Relaxed structures: amorphous Er0.6Sr0.4O1.3 on GaN

The learned potential PET-MAD made the insulator by melting and quenching. DFT then relaxed each cell, the stacks only partly.

A periodic stack with two interfaces, and hydrogen caps where the channel is cut (Er28Ga120H18N120O70Sr19), relaxed in r2SCAN:
375
Lattice="9.5674 5.5237 0 -9.5674 5.5237 0 0 0 50.0379" pbc="T T T"
Ga -1.666 8.305 0.019
Ga -0.014 5.522 0.298
Ga 6.367 5.516 0.472
N 3.137 1.827 0.594
N -0.017 1.851 0.62
N -4.783 4.609 0.59
N 1.622 4.636 0.606
N 4.75 4.582 0.629
N -0.056 7.374 0.649
N 3.169 7.364 0.607
N 1.572 10.101 0.6
N -1.602 4.571 0.65
N 7.99 4.622 0.698
N -3.239 7.38 0.656
N 6.317 7.378 0.671
Ga -7.965 4.604 2.544
Ga -4.795 4.608 2.537
Ga -6.387 7.35 2.537
Ga 0.004 1.841 2.564
Ga -3.202 1.876 2.633
Ga -1.612 4.594 2.617
Ga 1.615 4.595 2.592
Ga 4.75 4.579 2.617
Ga -3.203 7.366 2.583
Ga 0 7.384 2.615
Ga 3.189 7.368 2.553
Ga -1.562 10.12 2.648
N 0 0 3.237
N -4.784 2.762 3.237
N -1.595 2.762 3.237
N 1.595 2.762 3.237
N 4.784 2.762 3.237
N -6.378 5.524 3.237
N -3.189 5.524 3.237
N 0 5.524 3.237
N 3.189 5.524 3.237
N 6.378 5.524 3.237
N -1.595 8.286 3.237
N 1.595 8.286 3.237
Ga 0 0 5.194
Ga -4.784 2.762 5.194
Ga -1.595 2.762 5.194
Ga 1.595 2.762 5.194
Ga 4.784 2.762 5.194
Ga -6.378 5.524 5.194
Ga -3.189 5.524 5.194
Ga 0 5.524 5.194
Ga 3.189 5.524 5.194
Ga 6.378 5.524 5.194
Ga -1.595 8.286 5.194
Ga 1.595 8.286 5.194
N -3.189 1.841 5.835
N 0 1.841 5.835
N 3.189 1.841 5.835
N -7.973 4.603 5.835
N -4.784 4.603 5.835
N -1.595 4.603 5.835
N 1.595 4.603 5.835
N 4.784 4.603 5.835
N 7.973 4.603 5.835
N -3.189 7.365 5.835
N 0 7.365 5.835
N 3.189 7.365 5.835
Ga -3.189 1.841 7.792
Ga 0 1.841 7.792
Ga 3.189 1.841 7.792
Ga -7.973 4.603 7.792
Ga -4.784 4.603 7.792
Ga -1.595 4.603 7.792
Ga 1.595 4.603 7.792
Ga 4.784 4.603 7.792
Ga 7.973 4.603 7.792
Ga -3.189 7.365 7.792
Ga 0 7.365 7.792
Ga 3.189 7.365 7.792
N 0 0 8.432
N -4.784 2.762 8.432
N -1.595 2.762 8.432
N 1.595 2.762 8.432
N 4.784 2.762 8.432
N -6.378 5.524 8.432
N -3.189 5.524 8.432
N 0 5.524 8.432
N 3.189 5.524 8.432
N 6.378 5.524 8.432
N -1.595 8.286 8.432
N 1.595 8.286 8.432
Ga 0 0 10.389
Ga -4.784 2.762 10.389
Ga -1.595 2.762 10.389
Ga 1.595 2.762 10.389
Ga 4.784 2.762 10.389
Ga -6.378 5.524 10.389
Ga -3.189 5.524 10.389
Ga 0 5.524 10.389
Ga 3.189 5.524 10.389
Ga 6.378 5.524 10.389
Ga -1.595 8.286 10.389
Ga 1.595 8.286 10.389
N -3.189 1.841 11.029
N 0 1.841 11.029
N 3.189 1.841 11.029
N -7.973 4.603 11.029
N -4.784 4.603 11.029
N -1.595 4.603 11.029
N 1.595 4.603 11.029
N 4.784 4.603 11.029
N 7.973 4.603 11.029
N -3.189 7.365 11.029
N 0 7.365 11.029
N 3.189 7.365 11.029
H -3.189 1.841 12.049
H 0 1.841 12.049
H 3.189 1.841 12.049
H -7.973 4.603 12.049
H -1.595 4.603 12.049
H 4.784 4.603 12.049
H -3.189 7.365 12.049
H 0 7.365 12.049
H 3.189 7.365 12.049
H -3.189 1.841 16.009
H 0 1.841 16.009
H 3.189 1.841 16.009
H -7.973 4.603 16.009
H -1.595 4.603 16.009
H 4.784 4.603 16.009
H -3.189 7.365 16.009
H 0 7.365 16.009
H 3.189 7.365 16.009
N -3.189 1.841 17.029
N 0 1.841 17.029
N 3.189 1.841 17.029
N -7.973 4.603 17.029
N -4.784 4.603 17.029
N -1.595 4.603 17.029
N 1.595 4.603 17.029
N 4.784 4.603 17.029
N 7.973 4.603 17.029
N -3.189 7.365 17.029
N 0 7.365 17.029
N 3.189 7.365 17.029
Ga 0 0 17.669
Ga -4.784 2.762 17.669
Ga -1.595 2.762 17.669
Ga 1.595 2.762 17.669
Ga 4.784 2.762 17.669
Ga -6.378 5.524 17.669
Ga -3.189 5.524 17.669
Ga 0 5.524 17.669
Ga 3.189 5.524 17.669
Ga 6.378 5.524 17.669
Ga -1.595 8.286 17.669
Ga 1.595 8.286 17.669
N 0 0 19.626
N -4.784 2.762 19.626
N -1.595 2.762 19.626
N 1.595 2.762 19.626
N 4.784 2.762 19.626
N -6.378 5.524 19.626
N -3.189 5.524 19.626
N 0 5.524 19.626
N 3.189 5.524 19.626
N 6.378 5.524 19.626
N -1.595 8.286 19.626
N 1.595 8.286 19.626
Ga -3.189 1.841 20.266
Ga 0 1.841 20.266
Ga 3.189 1.841 20.266
Ga -7.973 4.603 20.266
Ga -4.784 4.603 20.266
Ga -1.595 4.603 20.266
Ga 1.595 4.603 20.266
Ga 4.784 4.603 20.266
Ga 7.973 4.603 20.266
Ga -3.189 7.365 20.266
Ga 0 7.365 20.266
Ga 3.189 7.365 20.266
N -3.189 1.841 22.223
N 0 1.841 22.223
N 3.189 1.841 22.223
N -7.973 4.603 22.223
N -4.784 4.603 22.223
N -1.595 4.603 22.223
N 1.595 4.603 22.223
N 4.784 4.603 22.223
N 7.973 4.603 22.223
N -3.189 7.365 22.223
N 0 7.365 22.223
N 3.189 7.365 22.223
Ga 0 0 22.863
Ga -4.784 2.762 22.863
Ga -1.595 2.762 22.863
Ga 1.595 2.762 22.863
Ga 4.784 2.762 22.863
Ga -6.378 5.524 22.863
Ga -3.189 5.524 22.863
Ga 0 5.524 22.863
Ga 3.189 5.524 22.863
Ga 6.378 5.524 22.863
Ga -1.595 8.286 22.863
Ga 1.595 8.286 22.863
N 0 0 24.82
N -4.784 2.762 24.82
N -1.595 2.762 24.82
N 1.595 2.762 24.82
N 4.784 2.762 24.82
N -6.378 5.524 24.82
N -3.189 5.524 24.82
N 0 5.524 24.82
N 3.189 5.524 24.82
N 6.378 5.524 24.82
N -1.595 8.286 24.82
N 1.595 8.286 24.82
Ga 1.572 4.585 25.418
Ga 4.828 4.594 25.429
Ga 3.196 7.392 25.409
Ga -3.187 1.849 25.5
Ga 0.003 1.824 25.489
Ga 3.191 1.853 25.487
Ga -7.955 4.613 25.477
Ga -4.784 4.601 25.498
Ga -1.592 4.6 25.475
Ga -3.202 7.358 25.53
Ga -0.015 7.382 25.49
Ga -1.594 10.12 25.501
N 0.038 1.756 27.433
N 3.198 1.925 27.424
N -7.85 4.604 27.409
N -4.768 4.58 27.449
N -1.522 4.601 27.41
N 1.607 4.588 27.383
N 4.888 4.668 27.384
N -0.039 7.425 27.45
N 3.221 7.353 27.351
N -3.157 1.901 27.45
N -3.27 7.334 27.524
N -1.592 10.095 27.45
Ga 3.228 5.499 27.619
Ga 0.042 5.57 28.027
Ga 1.639 8.288 28.033
Ga 1.574 2.746 28.11
Ga -1.506 2.752 28.071
Ga -3.153 5.436 28.124
Ga -6.291 5.62 28.092
Ga 4.773 8.268 28.131
Ga 0.074 10.917 28.094
Ga 4.731 2.878 28.182
Ga 6.479 5.614 28.16
Ga -1.697 8.275 28.169
O 0.294 5.69 29.834
O 1.853 7.964 29.798
O 0.257 10.381 29.839
O -1.273 2.655 29.904
O 1.453 2.855 29.943
O 4.398 3.579 29.899
O -2.983 4.917 29.889
O -6.019 6.013 29.889
O 6.712 5.79 29.977
O 4.608 8.064 29.977
O -2.011 8.046 30.06
Er 0.024 7.617 30.843
Er -3.134 2.953 31.014
Sr 3.365 6.063 31.041
Er -0.484 0.75 31.204
Er 3.092 2.14 31.152
Sr -6.692 4.124 31.156
Er 0.024 4.068 31.174
Er 6.273 4.114 31.268
Er -3.07 6.233 31.554
O -0.944 5.999 32.244
O -4.443 7.831 32.23
O -8.078 6.356 32.296
O -3.799 4.44 32.446
O -1.407 10.232 32.439
O -1.31 2.544 32.54
O 1.812 4.334 32.469
O 1.461 7.852 32.481
O 5.256 5.51 32.599
Er 0.966 6.1 33.767
Sr 0.563 9.691 33.949
Er 7.026 5.883 34.145
Sr 4.084 3.87 34.211
Sr 0.763 2.324 34.301
Sr -2.39 4.087 34.415
O -0.138 4.748 35.156
O 8.956 5.823 35.232
O -3.061 2.042 35.345
O 2.54 5.805 35.255
O 0.299 7.705 35.389
O 6.044 4.607 35.553
O 2.71 2.497 35.673
Sr 4.598 6.472 36.436
Er 0.732 6.028 36.673
Sr -1.393 8.993 36.874
Sr -1.474 1.558 37.277
Er 2.339 3.297 37.551
O -0.981 6.669 37.896
O 0.24 3.491 38.02
O -3.283 4.132 37.996
O 2.842 5.331 38.237
O -0.484 10.585 38.535
O 5.87 6.524 38.632
Sr -4.609 6.055 38.715
Er -1.397 4.81 38.855
O 3.135 2.188 39.18
Er -4.04 2.892 39.59
Er 1.351 10.199 39.633
Er 4.479 5.159 39.727
O -5.901 4.37 39.792
O 6.06 3.771 40.227
O -1.925 2.847 40.28
O 0.904 8.302 40.344
Sr 1.043 2.869 40.52
O -2.827 5.707 40.535
O 0.043 5.152 40.633
Sr 7.706 5.827 40.604
O 4.102 7.045 40.787
Er 1.829 6.451 40.873
Sr -1.587 7.847 40.903
O 0.724 0.496 41.125
O 3.063 4.445 41.448
Sr -5.21 7.874 41.527
Er -1.608 4.352 41.885
Sr -6.009 3.639 42.206
O 2.06 7.181 42.874
O -3.438 3.793 43.029
O -3.313 7.86 43.02
O -0.508 2.781 43.107
O 6.507 5.832 43.066
O -0.595 9.255 43.074
O -5.774 5.847 43.328
Sr 0.486 0.475 43.466
Sr 3.931 5.712 43.493
O -0.823 5.724 43.578
Er -3.684 5.871 43.741
Er 0.316 7.639 44.09
Er -2.506 9.503 44.15
Er -2.589 2.066 44.206
Er 0.269 4.127 44.635
O 1.495 2.356 45.51
O 2.166 5.418 45.527
O 8.184 6.007 45.527
O 5.164 7.47 45.527
O -1.393 8.168 45.639
O 1.618 8.823 45.571
O 5.317 3.875 45.727
O -1.442 3.448 45.756
Sr -6.487 5.659 45.829
O -3.988 5.726 45.815
Er 3.038 3.761 46.809
Er 2.989 7.365 46.757
Er -3.215 7.545 46.944
Er -0.21 1.894 46.966
Er -3.273 3.91 47.021
Sr 6.088 5.804 47.112
Er -0.048 9.18 47.065
O 4.653 2.786 48.134
O -6.456 5.363 48.071
O 3.448 5.555 48.072
O 4.739 8.184 48.094
O -1.912 2.543 48.227
O 1.398 3.021 48.153
O 9.43 5.556 48.157
O -2.868 5.653 48.233
O 1.393 7.957 48.184
O -1.795 8.579 48.273
Ga -6.401 5.505 49.833
Ga 1.572 2.773 49.948
Ga 3.21 5.561 49.91
Ga 4.725 8.311 49.926
Ga 0.013 0.014 49.988
Ga -1.634 2.722 50.019
Ga -3.189 5.552 50.017
Ga -4.844 8.242 49.953
Ga 1.569 8.265 49.982

A periodic stack with two interfaces, and hydrogen caps where the channel is cut (Er28Ga120H18N120O70Sr19), relaxed in r2SCAN:
375
Lattice="9.5674 5.5237 0 -9.5674 5.5237 0 0 0 50.5692" pbc="T T T"
Ga 3.277 5.557 0.068
Ga -1.607 2.781 0.263
N -0.065 7.383 0.52
Ga 1.561 8.333 0.505
N -0.02 1.815 0.613
N -3.234 1.902 0.628
N -4.737 4.633 0.642
N -1.516 4.649 0.561
N 1.641 4.599 0.599
N -3.246 7.376 0.566
N -1.58 10.122 0.578
N 3.148 1.854 0.672
N -7.935 4.658 0.698
N 4.861 4.659 0.684
N 3.179 7.407 0.714
Ga 1.598 4.597 2.55
Ga -3.203 7.367 2.526
Ga -1.598 10.12 2.53
Ga 0.012 1.831 2.594
Ga 3.187 1.847 2.587
Ga -7.965 4.648 2.646
Ga -4.773 4.61 2.564
Ga -1.589 4.629 2.566
Ga 4.803 4.604 2.595
Ga -0.052 7.346 2.577
Ga 6.358 7.36 2.595
Ga 3.215 7.357 2.656
N 0 0 3.237
N -4.784 2.762 3.237
N -1.595 2.762 3.237
N 1.595 2.762 3.237
N 4.784 2.762 3.237
N -6.378 5.524 3.237
N -3.189 5.524 3.237
N 0 5.524 3.237
N 3.189 5.524 3.237
N 6.378 5.524 3.237
N -1.595 8.286 3.237
N 1.595 8.286 3.237
Ga 0 0 5.194
Ga -4.784 2.762 5.194
Ga -1.595 2.762 5.194
Ga 1.595 2.762 5.194
Ga 4.784 2.762 5.194
Ga -6.378 5.524 5.194
Ga -3.189 5.524 5.194
Ga 0 5.524 5.194
Ga 3.189 5.524 5.194
Ga 6.378 5.524 5.194
Ga -1.595 8.286 5.194
Ga 1.595 8.286 5.194
N -3.189 1.841 5.835
N 0 1.841 5.835
N 3.189 1.841 5.835
N -7.973 4.603 5.835
N -4.784 4.603 5.835
N -1.595 4.603 5.835
N 1.595 4.603 5.835
N 4.784 4.603 5.835
N 7.973 4.603 5.835
N -3.189 7.365 5.835
N 0 7.365 5.835
N 3.189 7.365 5.835
Ga -3.189 1.841 7.792
Ga 0 1.841 7.792
Ga 3.189 1.841 7.792
Ga -7.973 4.603 7.792
Ga -4.784 4.603 7.792
Ga -1.595 4.603 7.792
Ga 1.595 4.603 7.792
Ga 4.784 4.603 7.792
Ga 7.973 4.603 7.792
Ga -3.189 7.365 7.792
Ga 0 7.365 7.792
Ga 3.189 7.365 7.792
N 0 0 8.432
N -4.784 2.762 8.432
N -1.595 2.762 8.432
N 1.595 2.762 8.432
N 4.784 2.762 8.432
N -6.378 5.524 8.432
N -3.189 5.524 8.432
N 0 5.524 8.432
N 3.189 5.524 8.432
N 6.378 5.524 8.432
N -1.595 8.286 8.432
N 1.595 8.286 8.432
Ga 0 0 10.389
Ga -4.784 2.762 10.389
Ga -1.595 2.762 10.389
Ga 1.595 2.762 10.389
Ga 4.784 2.762 10.389
Ga -6.378 5.524 10.389
Ga -3.189 5.524 10.389
Ga 0 5.524 10.389
Ga 3.189 5.524 10.389
Ga 6.378 5.524 10.389
Ga -1.595 8.286 10.389
Ga 1.595 8.286 10.389
N -3.189 1.841 11.029
N 0 1.841 11.029
N 3.189 1.841 11.029
N -7.973 4.603 11.029
N -4.784 4.603 11.029
N -1.595 4.603 11.029
N 1.595 4.603 11.029
N 4.784 4.603 11.029
N 7.973 4.603 11.029
N -3.189 7.365 11.029
N 0 7.365 11.029
N 3.189 7.365 11.029
H -3.189 1.841 12.049
H 0 1.841 12.049
H 3.189 1.841 12.049
H -7.973 4.603 12.049
H -1.595 4.603 12.049
H 4.784 4.603 12.049
H -3.189 7.365 12.049
H 0 7.365 12.049
H 3.189 7.365 12.049
H -3.189 1.841 16.009
H 0 1.841 16.009
H 3.189 1.841 16.009
H -7.973 4.603 16.009
H -1.595 4.603 16.009
H 4.784 4.603 16.009
H -3.189 7.365 16.009
H 0 7.365 16.009
H 3.189 7.365 16.009
N -3.189 1.841 17.029
N 0 1.841 17.029
N 3.189 1.841 17.029
N -7.973 4.603 17.029
N -4.784 4.603 17.029
N -1.595 4.603 17.029
N 1.595 4.603 17.029
N 4.784 4.603 17.029
N 7.973 4.603 17.029
N -3.189 7.365 17.029
N 0 7.365 17.029
N 3.189 7.365 17.029
Ga 0 0 17.669
Ga -4.784 2.762 17.669
Ga -1.595 2.762 17.669
Ga 1.595 2.762 17.669
Ga 4.784 2.762 17.669
Ga -6.378 5.524 17.669
Ga -3.189 5.524 17.669
Ga 0 5.524 17.669
Ga 3.189 5.524 17.669
Ga 6.378 5.524 17.669
Ga -1.595 8.286 17.669
Ga 1.595 8.286 17.669
N 0 0 19.626
N -4.784 2.762 19.626
N -1.595 2.762 19.626
N 1.595 2.762 19.626
N 4.784 2.762 19.626
N -6.378 5.524 19.626
N -3.189 5.524 19.626
N 0 5.524 19.626
N 3.189 5.524 19.626
N 6.378 5.524 19.626
N -1.595 8.286 19.626
N 1.595 8.286 19.626
Ga -3.189 1.841 20.266
Ga 0 1.841 20.266
Ga 3.189 1.841 20.266
Ga -7.973 4.603 20.266
Ga -4.784 4.603 20.266
Ga -1.595 4.603 20.266
Ga 1.595 4.603 20.266
Ga 4.784 4.603 20.266
Ga 7.973 4.603 20.266
Ga -3.189 7.365 20.266
Ga 0 7.365 20.266
Ga 3.189 7.365 20.266
N -3.189 1.841 22.223
N 0 1.841 22.223
N 3.189 1.841 22.223
N -7.973 4.603 22.223
N -4.784 4.603 22.223
N -1.595 4.603 22.223
N 1.595 4.603 22.223
N 4.784 4.603 22.223
N 7.973 4.603 22.223
N -3.189 7.365 22.223
N 0 7.365 22.223
N 3.189 7.365 22.223
Ga 0 0 22.863
Ga -4.784 2.762 22.863
Ga -1.595 2.762 22.863
Ga 1.595 2.762 22.863
Ga 4.784 2.762 22.863
Ga -6.378 5.524 22.863
Ga -3.189 5.524 22.863
Ga 0 5.524 22.863
Ga 3.189 5.524 22.863
Ga 6.378 5.524 22.863
Ga -1.595 8.286 22.863
Ga 1.595 8.286 22.863
N 0 0 24.82
N -4.784 2.762 24.82
N -1.595 2.762 24.82
N 1.595 2.762 24.82
N 4.784 2.762 24.82
N -6.378 5.524 24.82
N -3.189 5.524 24.82
N 0 5.524 24.82
N 3.189 5.524 24.82
N 6.378 5.524 24.82
N -1.595 8.286 24.82
N 1.595 8.286 24.82
Ga 1.587 4.608 25.401
Ga 4.801 4.629 25.428
Ga -6.383 7.342 25.391
Ga -0.016 7.376 25.384
Ga 0.008 1.839 25.516
Ga -4.785 4.602 25.534
Ga -1.585 4.597 25.51
Ga 7.962 4.619 25.491
Ga -3.199 7.364 25.479
Ga 3.195 7.352 25.502
Ga 1.604 10.107 25.519
Ga -3.183 1.849 25.56
N 1.542 4.613 27.317
N -6.386 7.27 27.293
N -0.141 7.418 27.26
N 4.836 4.682 27.361
N 7.942 4.672 27.437
N 0.11 1.818 27.516
N -4.773 4.596 27.511
N -1.533 4.609 27.483
N 3.177 7.247 27.489
N -3.297 7.41 27.461
N 1.633 9.982 27.52
N -3.155 1.891 27.562
Ga 1.753 2.822 27.948
Ga 4.614 2.866 27.852
Ga 3.155 5.34 28.047
Ga 0.049 5.635 27.988
Ga 1.499 8.033 28.027
Ga -1.673 8.341 28.01
Ga -3.14 5.532 28.122
Ga 0.041 10.967 28.098
Ga -6.385 5.511 28.184
Ga 6.369 5.573 28.228
Ga 4.737 8.268 28.219
Ga -1.483 2.767 28.258
O 3.191 3.619 29.251
O 0.947 6.558 29.448
O -1.647 8.381 29.829
O -2.832 5.746 29.907
O 0.066 10.768 29.917
O -6.475 5.96 29.987
O 4.4 8.252 30.008
O -1.111 2.755 30.051
O 6.192 5.425 30.105
Sr -4.471 7.204 30.749
Sr 0.754 1.604 31.046
Er 7.959 4.618 31.085
Er -0.576 6.94 31.075
Sr -6.779 3.913 31.368
Sr -2.813 3.939 31.421
Sr 4.469 6.461 31.695
O 1.1 7.719 32.3
O -1.122 5.459 32.534
O -1.713 8.419 32.494
O 9.242 5.521 32.74
O -4.269 5.965 32.688
O -4.721 2.98 32.808
Er -2.523 6.764 33.843
Er 0.167 9.063 33.753
Sr 0.897 5.565 33.891
O 3.751 5.462 34.015
Er -5.041 4.514 34.143
O -7.255 4.55 34.172
O 1.655 3.158 34.538
Sr 0.455 1.058 34.898
Er 3.758 3.491 34.885
O -0.617 7.281 34.861
O -4.011 7.777 35.207
O -3.119 5.077 35.288
Er 3.766 6.615 35.947
O -5.195 3.255 36.04
O 0.117 9.839 35.984
Er -7.284 4.271 36.544
O 1.862 7.415 36.648
Er -3.046 3.545 36.712
O 3.302 4.522 36.66
O -1.18 2.318 36.856
O -7.27 6.471 36.859
Er -0.224 7.871 36.912
Sr 1.271 3.182 37.122
Er -3.397 6.701 37.077
O 5.265 6.395 37.505
O -1.407 6.18 37.647
Sr 7.521 5.94 38.096
O -3.943 4.84 38.17
O -3.514 8.549 38.249
O -7.221 4.219 38.746
Er 4.308 4.515 38.68
Er -6.633 6.373 39.058
Sr 4.292 8.236 39.072
O -0.368 8.384 39.102
O 2.645 3.087 39.166
Sr 0.696 6.14 39.441
O 3.2 6.104 39.835
O -2.765 2.019 40.075
Er -2.364 8.571 40.13
Sr -2.981 5.019 40.44
O 5.503 4.413 40.618
O -8.045 6.113 40.617
O -5.147 6.397 40.619
Er 0.805 9.516 40.593
Sr -0.33 2.258 40.679
O 8.3 4.887 40.695
O -0.414 4.604 40.992
O 3.772 8.843 41.413
Er 6.638 6.05 41.607
O 1.058 7.344 41.576
Sr 3.531 3.165 41.699
O -2.179 7.034 41.653
Er 3.181 6.808 41.843
Er -6.243 5.304 42.108
Er 0.15 5.716 42.697
O -1.372 1.631 42.825
O 1.272 10.001 42.89
O 2.31 5.151 43.086
O 5.011 6.419 43.151
O 2.403 1.541 43.294
O -4.508 5.416 43.464
Er -2.993 6.915 43.641
Er 0.451 0.761 43.672
O 4.965 2.992 43.75
Sr -3.315 3.09 44.01
O -1.318 5.71 44.284
Er 4.126 4.913 44.654
Er -5.737 6.933 44.927
Sr 1.841 8.942 44.952
O 0.42 0.466 45.74
O -3.748 6.761 46.036
O -6.42 5.194 46.103
O -4.022 2.925 46.203
O 3.346 3.079 46.204
O 5.754 4.84 46.205
O 3.116 6.126 46.266
O 0.192 8.241 46.415
Sr -1.296 6.314 46.918
Sr -1.243 10.246 47.066
Er -4.013 8.513 47.3
Er -4.657 4.657 47.398
Er 5.076 6.678 47.403
Er -7.821 6.344 47.517
Er 2.468 4.341 47.764
Sr 1.87 7.654 47.985
O -2.138 8.337 48.528
O -3.009 5.353 48.627
O 0.541 5.648 48.559
O 1.37 2.668 48.67
O 6.638 5.907 48.702
O 4.399 8.434 48.704
O 0.392 10.751 48.728
O -6.198 5.607 48.751
O 4.176 3.203 48.85
O 3.455 5.876 48.865
Ga -1.73 8.326 50.335
Ga -3.166 5.538 50.419
Ga 0.109 5.521 50.353
Ga 1.583 2.737 50.499
Ga -4.839 2.834 50.501
Ga 6.42 5.577 50.461
Ga 0.021 11.008 50.485
Ga 4.696 2.829 50.564
Ga -6.315 5.561 50.552
